Relaxed surfaces of Cu2SnSe2S (Cc)

Miller indices refer to the conventional cell with roughly a = 6.9 Å, b = 12.0 Å, c = 6.9 Å, beta = 109.0°. A slab's termination, or an adsorbate's site, needn't be the most stable one. Unless it was free, the lattice is the bulk crystal's, which may come from another functional.

A (001) slab (8 Cu, 4 S, 8 Se and 4 Sn atoms), relaxed in r2SCAN with the first 12 atoms held:
24
Lattice="6.8728 0 0 3.4364 5.9431 0 0 0 25.0044" pbc="T T F"
Se 4.42 1.012 10.387
S 8.097 3.059 10.392
Se 4.656 4.816 10.539
Sn 6.841 1.12 11.155
Cu 7.015 4.86 11.234
Cu 3.287 2.925 11.37
S 3.511 2.884 13.639
Se 6.708 4.931 13.634
Se 6.944 1.127 13.786
Sn 9.128 4.823 14.402
Cu 2.43 1.083 14.481
Cu 5.575 3.018 14.617
Se 2.353 1.117 7.172
Se 9.025 4.931 7.17
S 5.815 2.874 7.328
Cu 4.627 1.051 7.936
Sn 4.607 4.906 7.851
Cu 7.965 2.967 8.068
Se 2.336 0.934 16.893
S 5.751 2.89 16.87
Se 9.23 4.842 17.012
Cu 7.929 2.867 17.079
Cu 4.722 4.806 17.057
Sn 4.616 1.097 18.267

A (13-1) slab (16 Cu, 8 S, 16 Se and 8 Sn atoms), relaxed in r2SCAN with the first 24 atoms held:
48
Lattice="7.9437 0 0 -2.0067 10.3127 0 0 0 25.0623" pbc="T T F"
Se 3.763 3.967 10.447
Se 1.77 7.429 10.412
Se 6.002 7.582 10.378
S 5.898 0.75 10.469
S 1.926 0.649 10.612
Se 0.051 3.986 10.602
Cu 3.914 1.645 11.15
Cu -0.058 1.591 11.226
Sn 3.791 8.747 11.209
Cu -0.015 8.805 11.295
Sn 5.784 5.16 11.42
Cu 1.977 5.261 11.446
Se -0.209 1.708 13.65
Se 4.023 1.861 13.616
S 1.912 5.341 13.707
Se -0.223 8.559 13.685
S 5.884 5.241 13.85
Se 4.009 8.578 13.84
Sn 1.812 3.026 14.447
Cu -0.072 6.236 14.388
Cu 5.949 3.084 14.533
Cu 3.9 6.182 14.464
Sn 1.798 9.752 14.658
Cu 5.935 9.853 14.684
Se 5.738 2.853 7.208
Se 2.025 2.982 7.203
Se 2.005 9.712 7.243
Se 5.728 9.715 7.246
S -0.086 6.486 7.326
S 3.873 6.389 7.498
Cu 5.816 7.372 7.84
Sn -0.165 4.157 7.939
Cu 4.002 4.282 8.049
Cu 1.954 7.37 7.959
Sn 1.904 0.5 8.131
Cu 5.874 0.637 8.156
Se -0.094 6.359 16.835
Se 5.963 2.869 16.942
Se 3.896 6.437 16.899
S 5.906 9.817 16.95
Se 2.039 2.879 17.041
Cu 1.932 0.487 17.113
Cu 5.953 0.518 17.118
Cu 4.035 4.139 17.099
Cu 1.876 7.588 17.131
S 1.944 9.822 17.12
Sn -0.085 4.11 18.343
Sn 5.882 7.616 18.268

A (110) slab (16 Cu, 8 S, 16 Se and 8 Sn atoms), relaxed in r2SCAN with the first 18 atoms held:
48
Lattice="6.8888 0 0 -2.2927 13.5374 0 0 0 25.6577" pbc="T T F"
Sn 4.441 3.242 10.871
Sn 3.295 10.011 10.871
Cu 1.239 1.557 11.746
Se -0.001 3.702 11.731
Cu 0.093 8.325 11.746
Se -1.148 10.47 11.731
S 3.303 1.984 12.615
S 2.157 8.753 12.615
Cu 4.458 0.049 12.829
Cu 3.311 6.818 12.829
Se 6.823 0.231 13.312
Se 5.677 7 13.312
Cu -0.133 4.916 13.866
Cu -1.279 11.685 13.866
Se 2.232 5.223 14.28
Se 1.086 11.992 14.28
Cu 3.537 3.189 14.546
Cu 2.391 9.958 14.546
Se 0.104 10.931 7.426
Se 1.034 3.956 7.494
Cu 5.101 9.829 7.931
Cu 2.183 2.227 8.55
Cu 0.688 8.932 8.473
Se 4.543 2.244 8.556
Se 3.202 8.786 8.572
Cu 5.782 0.499 9.478
Cu 4.614 7.14 9.497
S 1.066 0.648 9.646
Sn 0.961 5.069 9.663
S -0.103 7.308 9.709
Sn -0.179 11.989 9.758
Se 3.33 5.607 10.724
Se 2.261 12.429 10.669
S 5.607 3.626 15.329
S 4.456 10.391 15.347
Sn -0.033 1.533 15.515
Sn -1.308 8.218 15.53
Se 1.195 8.625 16.222
Se 2.357 2.051 16.402
Sn 1.091 13.211 16.523
Sn 2.215 6.133 16.667
Cu -0.753 4.968 17.001
Cu -1.863 11.745 16.992
Se 5.801 0.062 17.417
Se 4.623 6.781 17.481
Cu 0.532 10.264 17.608
S 1.014 5.041 18.322
S -0.122 12.128 18.354

A (010) slab (8 Cu, 4 S, 8 Se and 4 Sn atoms), relaxed in r2SCAN with the first 8 atoms held:
24
Lattice="6.8728 0 0 2.298 6.4942 0 0 0 24.4094" pbc="T T F"
Se 6.718 0.13 11.211
Cu 7.026 2.53 11.282
Se 4.667 3.225 11.326
Sn 4.564 5.857 11.319
S 1.234 3.372 13.083
Cu 7.883 5.641 13.124
Cu 3.298 2.394 13.217
S 3.522 0.125 13.258
S 0.192 0.253 7.243
S 4.685 3.42 7.19
Cu 6.503 2.271 7.71
Cu 4.192 5.517 7.682
Cu 8.359 5.885 8.991
Sn 3.42 2.62 9.066
Se 5.905 6.484 9.084
Se 7.885 3.476 9.224
Se 2.343 6.454 14.993
Sn 6.894 2.562 15.069
Se 4.479 3.424 15.061
Cu 4.735 5.861 15.114
Cu 3.209 2.143 16.543
Se 1.204 3.219 17.23
Se 5.653 6.43 17.214
Sn 8.218 5.965 17.54
